Relaxed structures from a DFT study of an O vacancy near the interface of HfO2/SiO2 on Si0.75Ge0.25(001) strained to Si

They can include metastable forms and reference structures, such as a clean host or a free molecule. Learned potentials proposed many of the starting structures, and made any amorphous part.

A reaction's end (Ge22H5Hf33O129Si100, charge +1), relaxed in r2SCAN:
289
Lattice="10.8885 0 0 0 10.8885 0 1.0626 -0.3853 38.1647" pbc="T T T"
O 2.841 2.77 0.082
O 8.31 8.14 0.132
Si 4.048 3.866 0.222
Si 9.475 9.275 0.203
Si 1.592 1.753 0.326
Si 1.998 7.062 0.295
Si 4.068 9.394 0.278
Si 7.205 6.984 0.402
Si 7.503 1.807 0.487
Si 9.142 3.577 0.484
Ge 2.825 0.061 1.54
Si 0.243 8.143 1.5
Si 8.514 0.057 1.636
Si 5.676 2.778 1.607
Si 3.071 5.51 1.639
Ge 5.586 8.184 1.628
Ge 8.303 5.393 1.734
Ge 0.065 2.758 1.763
Si 4.293 1.379 2.935
Ge 1.555 4.215 2.993
Si 9.808 6.794 2.96
Si 1.519 9.527 2.969
Ge 7.017 9.618 2.966
Si 6.915 4.095 3.134
Si 4.335 6.811 3.11
Si 9.765 1.299 3.175
Ge 8.4 8.164 4.343
Si 5.611 0.046 4.37
Ge 2.93 2.74 4.352
Si 8.344 2.719 4.428
Si 0.201 5.512 4.431
Si 2.91 8.204 4.368
Si 0.257 -0.041 4.468
Si 5.65 5.477 4.513
Si 1.588 1.373 5.8
Si 6.973 1.37 5.752
Si 4.255 4.108 5.78
Si 9.734 4.104 5.777
Si 7.041 6.836 5.821
Si 1.565 6.857 5.753
Si 9.738 9.523 5.771
Si 4.284 9.553 5.766
Ge 8.353 0.005 7.135
Ge 5.607 2.72 7.141
Si 2.965 0.048 7.163
Si 0.209 2.739 7.154
Ge 2.905 5.484 7.158
Si 8.409 5.481 7.17
Si 5.656 8.199 7.162
Ge 11.065 8.151 7.166
Si 9.733 1.378 8.517
Si 1.543 4.107 8.547
Ge 6.995 4.124 8.532
Si 4.316 6.822 8.54
Ge 1.565 9.571 8.535
Si 4.292 1.374 8.587
Si 9.722 6.808 8.602
Si 7.005 9.538 8.562
Si 5.687 0.028 9.936
Si 11.035 0.013 9.899
Ge 8.35 2.701 9.941
Si 2.948 2.796 9.904
Si 11.094 5.449 9.947
Si 5.631 5.471 9.94
Ge 2.958 8.177 9.946
Si 8.359 8.193 9.951
Si 1.553 1.393 11.132
Si 9.694 4.112 11.276
Si 1.561 6.808 11.32
Si 6.983 6.826 11.289
Si 4.363 9.56 11.285
Si 6.997 1.346 11.397
Si 4.314 4.116 11.359
Si 9.692 9.573 11.35
Ge 2.95 0.1 12.514
Ge 11.043 2.653 12.536
Si 2.979 5.536 12.701
Ge 8.329 5.463 12.694
Ge 5.668 8.181 12.743
Si 11.099 8.203 12.655
Si 8.337 0.003 12.817
Si 5.658 2.724 12.77
Ge 1.576 4.044 13.866
Si 1.641 9.587 13.886
Si 9.742 6.878 14.039
Si 4.281 1.321 14.082
Si 9.775 1.344 14.104
Si 6.986 4.085 14.179
Si 4.237 6.899 14.198
Ge 7.009 9.531 14.334
Si 2.623 2.471 15.236
Si 10.972 5.269 15.164
Si 0.534 0.148 15.322
Si 8.751 3.03 15.363
Si 3.258 8.755 15.361
Si 5.042 10.411 15.414
Si 5.833 5.729 15.456
Si 8.216 7.835 15.58
O 1.56 1.345 15.773
O 9.791 4.266 15.855
O 7.075 6.71 15.901
H 0.805 5.876 16.314
O 3.026 3.294 16.577
O 11.173 10.193 16.725
H 5.289 -0.049 16.822
O 8.377 2.299 16.784
O 2.483 8.625 16.842
O 5.119 5.348 16.877
O 8.869 8.046 17.104
H 9.5 5.529 17.18
Si 1.266 9.304 17.685
Si 2.585 3.301 18.126
O 6.627 3.643 18.11
O 9.828 5.785 18.073
Si 8.047 2.854 18.27
O 1.017 3.867 18.252
Si 5.333 4.628 18.299
O 11.221 8.112 18.324
Si 9.734 7.522 18.352
O 2.65 1.808 18.713
O 3.857 4.102 18.789
Si 10.373 4.172 18.8
O 1.88 10.184 18.893
O 7.66 1.632 19.229
O 5.873 5.6 19.475
Si 2.027 0.701 19.702
O 9.013 7.681 19.788
O 11.417 1.263 20.052
O 6.659 10.147 20.128
O 10.547 4.656 20.305
Si 7.562 0.584 20.46
O 9.128 0.188 20.682
O 2.892 0.543 21.045
Si 6.362 5.192 20.975
O 7.807 4.505 21.185
Si 10.389 0.999 21.255
Si 9.197 7.974 21.399
Hf 5.994 8.83 21.45
O 5.278 4.144 21.607
O 6.395 6.665 21.672
O 10.387 8.919 21.725
O 7.074 1.249 21.833
O 3.253 5.742 21.814
Hf 9.662 4.431 22.036
O 4.16 8.216 22
O 10.019 2.394 22.07
O 9.3 6.557 22.228
O 7.858 8.582 22.184
O 2.842 3.124 22.32
O 1.563 7.683 22.296
Si 3.878 4.349 22.356
O 11.063 0.258 22.52
Si 3.029 7.176 22.515
O 5.405 10.268 22.735
Hf 3.133 1.021 22.964
O 11.277 4.796 23.282
Hf 0.703 9.206 23.286
O 2.591 9.929 23.447
Hf 7.561 6.644 23.508
Hf 6.572 0.848 23.717
O 4.888 1.945 23.748
O 1.581 1.802 23.904
O 3.825 4.589 24.009
O 6.464 5.006 23.971
O 8.847 4.846 24.091
Hf 10.431 1.515 24.16
O 8.408 1.97 24.18
O 3.358 7.202 24.189
O 5.879 7.615 24.211
Hf 1.834 3.819 24.337
Hf 4.438 9.188 24.298
O 11.461 7.806 24.811
Hf 10.42 6.016 24.896
O 8.735 7.442 24.944
O 10.632 10.571 24.903
Hf 5.03 5.909 25.146
O 6.21 10.143 25.06
O 3.702 0.324 25.21
Hf 7.485 3.595 25.185
O 10.99 3.07 25.421
O 1.376 5.468 25.612
O 6.57 1.668 25.709
Hf 4.527 2.184 25.893
O 2.705 3 26.058
O 5.573 3.999 26.078
Hf 2.151 7.302 26.174
O 3.709 8.758 26.187
O 6.701 6.248 26.473
O 3.75 6.011 26.664
O 8.588 9.754 26.684
O 9.785 5.975 26.764
Hf 6.802 -0.268 26.935
Hf 8.292 7.572 26.949
O 1.445 0.757 27.003
O 1.274 9.1 27.026
Hf 10.508 10.396 26.963
O 7.99 3.743 27.065
Hf 3.005 10.455 27.07
O 9.913 1.434 27.18
Hf 0.933 2.697 27.33
O 4.684 0.864 27.507
O 6.489 8.787 27.715
Hf 6.506 4.902 28.059
O 1.936 6.883 28.226
O 9.969 7.931 28.172
O 7.26 1.117 28.351
O 10.383 3.896 28.358
Hf 8.872 2.474 28.541
O 2.239 3.77 28.478
O 4.903 3.644 28.599
Hf 3.372 5.452 28.656
O 8.018 6.163 28.703
Hf 9.95 5.835 28.916
O 5.22 6.365 29.003
O 2.76 9.705 29.025
O 10.612 10.316 29.036
Hf 0.828 8.494 29.142
Hf 5.594 1.865 29.369
O 0.917 1.849 29.498
O 7.297 3.456 29.559
Hf 5.76 8.307 29.554
O 5.406 10.462 29.809
O 3.724 1.489 30.05
O 11.062 6.919 30.269
O 9.274 1.865 30.43
Hf 2.348 2.949 30.364
O 2.899 5.092 30.537
O 7.378 8.184 30.527
Hf 3.604 10.344 30.679
Hf 10.895 0.472 30.75
O 9.533 4.655 30.886
O 4.393 8.45 31.043
O 0.91 9.344 31.046
O 5.844 2.492 31.392
Hf 7.923 3.23 31.558
O 1.94 0.844 31.754
O 1.045 3.671 31.808
Si 10.568 4.49 32.109
Si 7.703 8.386 32.098
O 3.493 3.362 32.227
O 7.063 4.915 32.224
Hf 11.156 7.853 32.308
O 9.872 0.078 32.434
O 2.385 7.195 32.417
O 9.164 7.824 32.362
O 7.454 9.935 32.464
Hf 2.507 5.168 32.622
Si 4.825 2.585 32.67
O 7.795 1.688 32.781
O 11.226 5.798 32.778
O 3.202 9.822 32.85
O 6.488 7.574 32.909
O 4.257 1.098 33.032
Si 8.397 0.228 33.079
Si 2.742 0.461 33.145
O 4.712 5.926 33.094
Hf 4.044 7.935 33.123
O 9.738 3.573 33.202
Si 6.362 5.921 33.243
O 5.434 3.306 34
O 11.189 8.71 34.092
O 1.916 0.767 34.46
O 2.426 5.174 34.58
O 8.25 0.047 34.701
O 7.174 5.822 34.655
Si 9.964 3.419 34.868
O 3.403 7.587 34.974
O 11.493 2.871 35.199
O 8.773 2.491 35.406
O 9.627 4.899 35.408
O 9.248 7.456 35.394
O 3.476 2.531 35.475
Si 5.104 2.784 35.529
Si 10.746 8.124 35.523
Si 1.944 1.952 35.579
Si 8.479 6.046 35.61
Si 2.425 6.426 35.602
Si 7.792 1.223 35.71
O 6.18 1.549 35.663
O 11.807 6.958 35.881
O 5.439 3.78 36.779
O 10.808 9.201 36.77
O 1.848 1.266 37.044
O 2.836 5.853 37.071
O 7.868 5.97 37.114
O 8.116 0.761 37.214
H 5.785 9.583 37.238
H 10.705 3.63 37.332
O 4.016 7.91 37.968

A reaction's end (Ge22H5Hf33O129Si100, charge +1), relaxed in r2SCAN:
289
Lattice="10.8885 0 0 0 10.8885 0 1.0626 -0.3853 38.1647" pbc="T T T"
O 2.838 2.774 0.081
O 8.307 8.144 0.131
Si 4.046 3.869 0.222
Si 9.473 9.278 0.203
Si 1.591 1.756 0.326
Si 1.996 7.065 0.295
Si 4.066 9.397 0.279
Si 7.203 6.986 0.402
Si 7.502 1.81 0.487
Si 9.14 3.581 0.485
Ge 2.823 0.065 1.541
Si 0.241 8.146 1.501
Si 8.513 0.06 1.636
Si 5.675 2.782 1.608
Si 3.069 5.514 1.639
Ge 5.585 8.188 1.628
Ge 8.301 5.397 1.735
Ge 0.064 2.762 1.764
Si 4.29 1.384 2.937
Ge 1.554 4.22 2.995
Si 9.805 6.799 2.962
Si 1.516 9.531 2.97
Ge 7.015 9.623 2.967
Si 6.912 4.099 3.135
Si 4.332 6.816 3.11
Si 9.763 1.303 3.176
Ge 8.398 8.17 4.346
Si 5.609 0.051 4.372
Ge 2.928 2.746 4.355
Si 8.342 2.723 4.429
Si 0.199 5.517 4.434
Si 2.908 8.209 4.37
Si 0.255 -0.036 4.47
Si 5.647 5.482 4.514
Si 1.585 1.378 5.802
Si 6.97 1.377 5.755
Si 4.254 4.115 5.784
Si 9.731 4.107 5.78
Si 7.038 6.841 5.823
Si 1.562 6.864 5.757
Si 9.736 9.529 5.774
Si 4.281 9.559 5.768
Ge 8.351 0.012 7.136
Ge 5.606 2.728 7.146
Si 2.962 0.054 7.166
Si 0.206 2.744 7.159
Ge 2.901 5.49 7.161
Si 8.407 5.486 7.171
Si 5.653 8.205 7.165
Ge 11.064 8.159 7.172
Si 9.731 1.382 8.523
Ge 6.995 4.132 8.539
Si 4.311 6.83 8.543
Ge 1.563 9.582 8.543
Si 4.286 1.383 8.589
Si 1.539 4.115 8.55
Si 9.719 6.812 8.603
Si 7.003 9.546 8.563
Si 5.684 0.038 9.934
Si 11.03 0.019 9.913
Ge 8.353 2.71 9.948
Si 2.94 2.804 9.908
Si 5.628 5.48 9.943
Si 8.356 8.198 9.949
Si 11.09 5.457 9.951
Ge 2.953 8.184 9.952
Si 1.54 1.412 11.146
Si 9.697 4.119 11.287
Si 1.553 6.817 11.328
Si 6.978 6.84 11.29
Si 4.362 9.57 11.284
Si 6.997 1.353 11.396
Si 4.308 4.126 11.358
Si 9.69 9.564 11.357
Ge 2.944 0.108 12.508
Ge 11.046 2.676 12.57
Si 2.971 5.542 12.703
Ge 8.333 5.485 12.692
Ge 5.671 8.202 12.746
Si 11.087 8.194 12.68
Si 8.328 -0.006 12.809
Si 5.656 2.737 12.763
Ge 1.564 4.09 13.906
Si 1.635 9.601 13.885
Si 4.277 1.334 14.07
Si 9.756 1.328 14.099
Si 9.729 6.868 14.077
Si 6.984 4.107 14.166
Si 4.225 6.922 14.184
Ge 7.021 9.531 14.349
Si 2.628 2.492 15.231
Si 10.937 5.265 15.24
Si 0.535 0.17 15.317
Si 8.741 3.022 15.338
Si 5.827 5.766 15.434
Si 3.248 8.774 15.364
Si 5.042 10.424 15.401
Si 8.225 7.838 15.621
O 1.554 1.375 15.766
O 9.84 4.152 15.839
O 7.039 6.75 15.92
H 0.793 5.891 16.357
O 3.08 3.258 16.605
O 11.173 10.233 16.723
H 5.282 -0.018 16.811
O 8.253 2.341 16.776
O 2.472 8.645 16.839
O 5.096 5.367 16.857
O 8.876 8.085 17.117
H 6.011 2.675 17.388
Si 1.258 9.338 17.687
O 6.277 3.355 18.027
Si 2.493 3.351 18.109
O 0.943 3.908 18.139
O 9.919 5.871 18.159
Si 8.214 2.875 18.299
Si 5.168 4.646 18.275
Si 9.753 7.489 18.348
O 11.212 8.187 18.351
Si 10.367 4.414 18.719
O 2.624 1.901 18.774
O 3.682 4.27 18.797
O 1.922 10.243 18.856
O 7.729 1.698 19.266
O 6.014 5.405 19.398
Si 2.023 0.732 19.71
O 8.993 7.757 19.776
O 11.398 1.246 20.057
O 6.659 10.197 20.132
O 10.554 4.496 20.297
Si 7.569 0.618 20.49
O 9.119 0.197 20.74
O 2.896 0.558 21.047
Si 6.387 5.126 20.971
O 7.818 4.436 21.216
Si 10.403 0.993 21.286
Si 9.187 7.972 21.378
Hf 5.998 8.833 21.424
O 5.254 4.119 21.574
O 6.391 6.626 21.6
O 7.049 1.3 21.838
O 3.256 5.741 21.8
O 10.357 8.917 21.781
Hf 9.69 4.413 22.034
O 4.17 8.21 21.969
O 10.037 2.373 22.126
O 9.291 6.534 22.18
O 7.837 8.552 22.181
O 2.825 3.125 22.324
Si 3.867 4.344 22.348
O 1.57 7.689 22.278
O 11.108 0.252 22.531
Si 3.036 7.179 22.498
O 5.428 10.254 22.728
Hf 3.123 1.019 22.973
O 11.292 4.806 23.283
Hf 0.711 9.197 23.294
O 2.612 9.92 23.444
Hf 7.567 6.633 23.474
Hf 6.568 0.847 23.721
O 4.881 1.94 23.75
O 1.587 1.802 23.932
O 6.466 4.999 23.947
O 3.827 4.589 23.999
O 8.854 4.835 24.087
Hf 10.437 1.508 24.18
O 8.407 1.95 24.194
O 3.364 7.202 24.172
O 5.885 7.602 24.18
Hf 1.838 3.819 24.344
Hf 4.448 9.181 24.291
O 11.466 7.792 24.812
Hf 10.421 6.005 24.9
O 8.732 7.422 24.925
O 10.639 10.556 24.906
Hf 5.038 5.905 25.132
O 6.208 10.135 25.061
O 3.702 0.325 25.215
Hf 7.489 3.59 25.174
O 10.987 3.077 25.426
O 1.379 5.463 25.622
O 6.564 1.662 25.711
Hf 4.528 2.181 25.902
O 2.709 3.004 26.066
O 5.579 3.999 26.061
Hf 2.159 7.296 26.171
O 3.715 8.753 26.18
O 6.701 6.245 26.463
O 3.759 6.007 26.654
O 8.588 9.745 26.676
O 9.781 5.97 26.764
Hf 8.294 7.565 26.937
Hf 6.802 10.614 26.935
O 1.446 0.754 27.003
O 1.278 9.094 27.023
Hf 10.507 10.386 26.964
O 7.991 3.737 27.056
Hf 3.006 10.449 27.066
O 9.913 1.427 27.172
Hf 0.936 2.693 27.333
O 4.686 0.855 27.511
O 6.49 8.78 27.713
Hf 6.507 4.896 28.046
O 1.946 6.882 28.224
O 9.972 7.929 28.164
O 7.263 1.109 28.349
O 10.381 3.893 28.357
Hf 8.872 2.469 28.534
O 2.238 3.769 28.482
O 4.906 3.631 28.578
Hf 3.375 5.448 28.65
O 8.015 6.162 28.695
Hf 9.946 5.833 28.915
O 5.223 6.357 28.998
O 2.762 9.701 29.024
O 10.613 10.313 29.036
Hf 0.831 8.489 29.14
Hf 5.596 1.859 29.366
O 0.919 1.846 29.496
O 7.298 3.454 29.552
Hf 5.763 8.299 29.552
O 5.41 10.458 29.808
O 3.727 1.487 30.049
O 11.063 6.916 30.265
O 9.275 1.864 30.425
Hf 2.35 2.946 30.365
O 2.912 5.088 30.534
O 7.38 8.18 30.526
Hf 10.896 0.47 30.749
Hf 3.608 10.34 30.676
O 9.532 4.656 30.884
O 4.395 8.446 31.039
O 0.911 9.342 31.044
O 5.842 2.496 31.388
Hf 7.923 3.23 31.553
O 1.941 0.844 31.752
O 1.045 3.674 31.803
Si 10.567 4.491 32.106
Si 7.704 8.385 32.097
O 3.49 3.358 32.23
O 7.064 4.914 32.222
Hf 11.157 7.854 32.309
O 9.872 0.078 32.432
O 2.386 7.195 32.414
O 9.166 7.823 32.361
O 7.455 9.933 32.462
Hf 2.508 5.168 32.619
Si 4.826 2.585 32.669
O 7.794 1.687 32.775
O 11.226 5.798 32.776
O 3.205 9.821 32.846
O 6.489 7.573 32.909
O 4.26 1.096 33.029
Si 8.397 0.229 33.076
Si 2.744 0.46 33.142
O 4.713 5.925 33.093
Hf 4.046 7.934 33.121
O 9.739 3.573 33.199
Si 6.364 5.92 33.242
O 5.435 3.305 33.999
O 11.189 8.711 34.091
O 1.919 0.766 34.458
O 2.427 5.176 34.577
O 8.249 0.049 34.699
O 7.175 5.821 34.654
Si 9.965 3.419 34.865
O 3.404 7.588 34.972
O 11.493 2.87 35.196
O 8.772 2.492 35.402
O 9.629 4.9 35.405
O 9.248 7.457 35.392
O 3.477 2.532 35.473
Si 5.104 2.785 35.529
Si 10.746 8.126 35.523
Si 1.944 1.951 35.578
Si 8.48 6.045 35.61
Si 2.425 6.427 35.601
Si 7.792 1.225 35.709
O 6.179 1.551 35.662
O 11.807 6.96 35.879
O 5.438 3.782 36.778
O 10.807 9.202 36.769
O 1.848 1.267 37.043
O 2.836 5.857 37.07
O 7.869 5.97 37.113
O 8.117 0.764 37.213
H 5.781 9.586 37.238
H 10.702 3.634 37.332
O 4.013 7.915 37.968

A reaction's end (Ge22H5Hf33O129Si100, charge +1), relaxed in HSE06:
289
Lattice="10.8885 0 0 0 10.8885 0 1.0626 -0.3853 38.1647" pbc="T T T"
O 2.849 2.776 0.098
Si 4.053 3.87 0.234
O 8.32 8.149 0.151
Si 9.485 9.281 0.217
Si 1.605 1.757 0.342
Si 2.009 7.08 0.304
Si 4.074 9.408 0.289
Si 7.214 6.997 0.416
Si 7.507 1.817 0.509
Si 9.142 3.582 0.505
Si 0.255 8.156 1.514
Ge 2.837 0.073 1.559
Si 8.525 0.066 1.646
Si 5.683 2.792 1.625
Si 3.081 5.525 1.643
Ge 5.593 8.2 1.638
Ge 8.312 5.406 1.75
Ge 0.073 2.771 1.773
Si 4.304 1.395 2.95
Ge 1.564 4.235 3
Si 9.82 6.809 2.971
Si 1.526 9.542 2.984
Ge 7.025 9.635 2.977
Si 6.92 4.111 3.148
Si 4.343 6.823 3.119
Si 9.774 1.311 3.185
Si 5.623 0.065 4.382
Si 8.356 2.737 4.433
Ge 2.941 2.761 4.36
Si 0.211 5.53 4.442
Si 2.922 8.223 4.375
Ge 8.412 8.183 4.351
Si 0.269 -0.021 4.479
Si 5.66 5.498 4.523
Si 1.598 1.396 5.809
Si 6.985 1.393 5.758
Si 4.266 4.131 5.788
Si 9.743 4.122 5.785
Si 1.575 6.88 5.758
Si 7.052 6.858 5.829
Si 9.749 9.545 5.777
Si 4.295 9.574 5.773
Ge 8.368 0.032 7.138
Ge 5.623 2.748 7.147
Si 2.979 0.074 7.168
Si 0.222 2.763 7.162
Ge 2.915 5.51 7.161
Si 8.422 5.505 7.174
Si 5.67 8.225 7.167
Ge 11.079 8.178 7.172
Si 9.749 1.402 8.524
Ge 7.01 4.154 8.543
Si 4.329 6.848 8.54
Ge 1.579 9.602 8.542
Si 4.302 1.405 8.59
Si 1.553 4.137 8.552
Si 9.734 6.833 8.604
Si 7.02 9.568 8.564
Si 11.046 0.039 9.91
Si 5.707 0.068 9.93
Ge 8.378 2.736 9.947
Si 2.96 2.83 9.905
Si 5.638 5.502 9.943
Si 11.109 5.485 9.95
Ge 2.976 8.206 9.946
Si 8.372 8.22 9.947
Si 1.558 1.436 11.131
Si 9.721 4.152 11.286
Si 1.576 6.843 11.325
Si 6.992 6.861 11.282
Si 4.387 9.596 11.27
Si 7.018 1.386 11.393
Si 4.321 4.15 11.364
Si 9.707 9.586 11.354
Ge 2.971 0.138 12.487
Ge 11.076 2.706 12.559
Ge 8.336 5.503 12.688
Si 2.989 5.576 12.708
Ge 5.694 8.233 12.733
Si 11.112 8.219 12.673
Si 8.357 0.033 12.798
Si 5.683 2.772 12.765
Ge 1.585 4.115 13.914
Si 1.654 9.643 13.865
Si 4.309 1.352 14.048
Si 9.773 1.386 14.083
Si 9.747 6.885 14.055
Si 6.999 4.14 14.183
Si 4.25 6.962 14.177
Ge 7.038 9.578 14.324
Si 2.688 2.521 15.22
Si 10.897 5.245 15.226
Si 0.565 0.244 15.276
Si 3.263 8.811 15.338
Si 8.718 3.015 15.381
Si 5.867 5.827 15.434
Si 5.06 10.451 15.39
Si 8.264 7.9 15.58
O 1.594 1.428 15.75
O 9.817 4.152 15.886
O 7.099 6.806 15.874
H 0.767 5.905 16.311
O 3.191 3.26 16.593
O 8.199 2.222 16.725
O 11.2 10.317 16.686
H 5.299 -0.002 16.796
O 2.463 8.683 16.811
O 5.173 5.511 16.882
O 8.915 8.154 17.091
Si 1.306 9.464 17.649
O 6.056 3.255 17.817
Si 7.494 2.586 18.13
Si 2.738 3.423 18.113
O 1.287 4.233 18.162
Si 5.315 4.63 18.206
O 10.164 6.089 18.226
Si 9.777 7.707 18.364
O 11.218 8.415 18.424
H 8.387 3.529 18.838
O 3.831 4.371 18.814
O 2.033 10.371 18.77
O 2.638 2.031 18.856
Si 11.011 4.962 18.897
O 7.197 1.312 19.049
O 6.181 5.334 19.37
Si 2.054 0.797 19.709
O 8.972 7.826 19.773
O 11.415 1.231 20.058
O 6.631 9.943 20.169
Si 7.44 0.454 20.389
O 10.718 4.606 20.361
O 9.063 0.289 20.517
O 2.905 0.569 21.046
Si 6.404 5.096 20.955
Si 10.328 0.998 21.207
O 7.813 4.427 21.333
Si 9.154 7.98 21.386
Hf 5.939 8.718 21.516
O 5.233 4.138 21.559
O 6.371 6.595 21.589
O 7.017 1.129 21.783
O 3.18 5.715 21.826
O 10.33 8.917 21.765
O 10.006 2.392 22.044
O 4.077 8.171 21.954
Hf 9.675 4.405 22.076
O 9.282 6.525 22.147
O 7.825 8.511 22.239
O 2.84 3.109 22.348
O 1.496 7.653 22.325
Si 3.86 4.344 22.353
O 10.938 0.236 22.499
Si 2.966 7.154 22.526
O 5.329 10.234 22.755
Hf 3.138 0.994 22.962
O 11.283 4.785 23.299
Hf 0.659 9.202 23.306
O 2.553 9.915 23.444
Hf 7.569 6.607 23.466
Hf 6.552 0.798 23.691
O 4.885 1.916 23.749
O 1.555 1.769 23.864
O 3.829 4.588 24
O 6.47 4.987 23.978
Hf 10.415 1.491 24.137
O 8.385 1.939 24.144
O 8.864 4.812 24.066
O 5.852 7.588 24.123
O 3.329 7.2 24.193
Hf 1.835 3.782 24.339
Hf 4.399 9.179 24.319
O 11.438 7.788 24.835
Hf 10.423 5.989 24.914
O 8.714 7.379 24.927
O 10.635 10.562 24.904
Hf 5.031 5.895 25.138
O 6.201 10.114 25.061
O 3.696 0.289 25.217
Hf 7.471 3.559 25.171
O 10.993 3.04 25.411
O 1.374 5.445 25.619
O 6.567 1.64 25.688
Hf 4.53 2.153 25.884
O 2.704 2.964 26.04
O 5.568 3.974 26.066
Hf 2.144 7.28 26.185
O 3.698 8.739 26.208
O 6.678 6.246 26.471
O 3.749 5.995 26.658
O 8.596 9.728 26.673
O 9.775 5.959 26.772
Hf 8.291 7.546 26.947
Hf 6.811 10.603 26.928
O 1.444 0.74 27.014
O 1.27 9.087 27.039
Hf 10.511 10.39 26.97
O 7.974 3.725 27.051
Hf 2.999 10.435 27.094
O 9.915 1.424 27.189
Hf 0.925 2.678 27.333
O 4.685 0.849 27.501
O 6.503 8.78 27.725
Hf 6.501 4.891 28.05
O 1.941 6.869 28.229
O 9.965 7.901 28.178
O 7.253 1.108 28.338
O 10.374 3.883 28.356
Hf 8.863 2.465 28.542
O 2.24 3.748 28.473
O 4.909 3.638 28.6
Hf 3.373 5.433 28.656
O 8.01 6.153 28.692
Hf 9.943 5.824 28.926
O 5.214 6.358 29.001
O 2.755 9.695 29.044
O 10.608 10.297 29.034
Hf 0.821 8.477 29.148
Hf 5.593 1.853 29.37
O 0.912 1.838 29.507
O 7.297 3.446 29.559
Hf 5.768 8.297 29.562
O 5.405 10.453 29.802
O 3.727 1.481 30.049
O 11.06 6.902 30.269
O 9.261 1.846 30.422
Hf 2.346 2.938 30.369
O 2.893 5.067 30.531
O 7.379 8.187 30.541
Hf 3.614 10.341 30.69
Hf 10.887 0.456 30.753
O 9.541 4.63 30.904
O 0.882 9.329 31.047
O 4.408 8.455 31.051
O 5.848 2.478 31.396
Hf 7.924 3.219 31.565
O 1.941 0.823 31.755
O 1.055 3.659 31.818
Si 10.578 4.472 32.124
Si 7.714 8.381 32.109
O 3.502 3.356 32.222
O 7.07 4.901 32.244
Hf 11.16 7.839 32.322
O 9.874 0.082 32.44
O 2.399 7.184 32.418
O 9.172 7.815 32.361
O 7.47 9.925 32.486
Hf 2.516 5.16 32.628
Si 4.826 2.573 32.672
O 7.804 1.68 32.783
O 11.241 5.784 32.774
O 6.503 7.566 32.916
O 3.206 9.815 32.85
O 4.252 1.087 33.018
Si 8.406 0.226 33.094
Si 2.74 0.45 33.148
O 4.73 5.927 33.105
Hf 4.055 7.927 33.131
O 9.76 3.565 33.225
Si 6.379 5.916 33.258
O 5.429 3.284 34.005
O 11.187 8.698 34.099
O 1.923 0.766 34.463
O 2.44 5.187 34.583
O 8.259 0.05 34.713
O 7.19 5.824 34.667
Si 9.98 3.412 34.891
O 3.417 7.592 34.976
O 11.507 2.863 35.224
O 8.791 2.481 35.416
O 9.63 4.89 35.425
O 9.265 7.446 35.406
O 3.486 2.514 35.482
Si 5.11 2.771 35.54
Si 10.757 8.121 35.537
Si 1.955 1.938 35.596
Si 8.49 6.042 35.629
Si 2.441 6.434 35.609
Si 7.804 1.223 35.726
O 6.194 1.546 35.667
O 11.825 6.963 35.882
O 5.443 3.767 36.787
O 10.819 9.194 36.782
O 1.87 1.252 37.055
O 2.85 5.874 37.078
O 7.879 5.98 37.128
O 8.12 0.777 37.233
H 5.786 9.598 37.248
H 10.69 3.627 37.346
O 4.018 7.931 37.98
